Relaxed point defects in Ta3C2 (R-3m)

Each is one defect in a periodic cell, named by the atoms that it adds and removes. Nearby atoms may have rearranged, and its site needn't be the most stable one. Unless it was free, the lattice is the bulk crystal's, which may come from another functional.

Cu in place of one Ta atom (C24CuTa35), relaxed in r2SCAN:
60
Lattice="4.7014 -8.143 0 1.5671 6.3334 7.473 -9.4027 -5.4287 0" pbc="T T T"
Ta -4.743 -8.167 0.036
Ta 1.602 -8.155 0.049
Ta -9.391 -5.422 0
Ta 3.124 -5.438 0.001
Ta -1.56 -2.678 0.049
Ta 1.554 -2.719 0.001
C -4.697 -11.759 1.313
C -6.28 -9.054 1.331
C -3.139 -9.047 1.317
C 0 -9.043 1.318
C -7.831 -6.331 1.313
C -4.703 -6.338 1.317
C -1.569 -6.334 1.315
C 1.57 -6.34 1.325
C -6.267 -3.618 1.313
C -3.13 -3.621 1.318
C -0.004 -3.613 1.325
C -1.558 -0.899 1.336
Ta -4.702 -9.963 2.538
Ta -6.278 -7.233 2.538
Ta -3.138 -7.241 2.518
Ta -0.008 -7.234 2.517
Ta -7.813 -4.511 2.522
Ta -4.685 -4.523 2.522
Ta -1.567 -4.533 2.517
Ta 1.567 -4.524 2.518
Ta -6.259 -1.796 2.522
Ta -3.128 -1.806 2.541
Ta 0.002 -1.812 2.523
Ta -1.568 0.908 2.523
Cu 0.01 0.006 4.705
Ta -1.566 -8.153 4.949
Ta -3.142 -5.423 4.949
Ta -0.003 -5.43 4.943
Ta -4.714 -2.722 4.95
Ta -1.554 -2.669 4.962
Ta 1.558 -2.669 4.97
Ta 4.704 -2.713 4.951
Ta -3.089 -0.012 4.962
Ta 3.082 -0.016 4.965
Ta -1.533 2.684 4.97
Ta 1.528 2.677 4.965
C 3.128 -3.622 6.15
C -1.564 -6.332 6.153
C -3.132 -3.614 6.151
C 0.002 -3.611 6.153
C -4.695 -0.905 6.151
C -1.584 -0.914 6.185
C 1.574 -0.912 6.179
C 4.696 -0.899 6.152
C -3.127 1.807 6.153
C -0.003 1.819 6.179
C 3.12 1.802 6.151
C 1.569 4.516 6.152
Ta -1.566 -4.517 7.47
Ta 1.569 -4.523 7.46
Ta -0.002 -1.79 7.454
Ta -4.695 0.902 7.47
Ta -1.551 0.893 7.454
Ta 1.549 0.894 7.459

Cu in place of one C atom (C23CuTa36), relaxed in r2SCAN:
60
Lattice="4.7014 -8.143 0 1.5671 6.3334 7.473 -9.4027 -5.4287 0" pbc="T T T"
Ta -3.148 -10.869 0.002
Ta -4.692 -8.137 0.013
Ta 1.555 -8.131 0.008
Ta -6.285 -5.435 0.002
Ta -4.696 -2.711 0.012
Ta -1.563 -2.731 0.008
C -4.698 -11.764 1.308
C -6.281 -9.055 1.31
C -3.147 -9.058 1.324
C 0.009 -9.056 1.315
C -7.835 -6.329 1.308
C -4.717 -6.34 1.324
C 1.579 -6.34 1.314
C -6.27 -3.62 1.314
C -3.137 -3.608 1.315
C 0.001 -3.605 1.314
C -1.556 -0.899 1.307
Cu -1.567 -6.334 1.395
Ta -4.73 -9.978 2.52
Ta -1.57 -9.934 2.505
Ta -6.305 -7.25 2.52
Ta -7.828 -4.52 2.524
Ta -4.687 -4.535 2.505
Ta 1.54 -4.539 2.506
Ta -3.122 -1.802 2.512
Ta 0.014 -1.777 2.524
Ta -1.532 0.901 2.524
Ta -3.286 -7.326 2.632
Ta 0.145 -7.323 2.626
Ta -1.568 -4.356 2.626
Ta -1.564 -8.144 4.947
Ta -3.134 -5.426 4.947
Ta 3.136 -5.424 4.929
Ta -4.695 -2.711 4.944
Ta 1.571 -2.715 4.929
Ta 3.145 -0.01 4.924
Ta 1.564 2.729 4.924
Ta 0.002 -5.428 4.965
Ta -1.574 -2.696 4.951
Ta 4.689 -2.722 4.97
Ta -3.122 -0.015 4.951
Ta 0.006 0.003 4.99
C -0.003 -3.627 6.144
C 1.58 -0.912 6.15
C -3.143 1.811 6.144
C 0 1.824 6.15
C 3.145 1.816 6.13
C -1.571 -6.336 6.156
C -3.136 -3.615 6.156
C 3.125 -3.625 6.154
C -4.699 -0.908 6.156
C -1.566 -0.904 6.161
C 4.703 -0.905 6.158
C 1.568 4.525 6.158
Ta 0.007 -1.908 7.396
Ta -1.649 0.96 7.396
Ta 1.655 0.955 7.384
Ta -3.132 -7.237 7.465
Ta -4.691 -4.529 7.472
Ta -6.268 -1.798 7.472
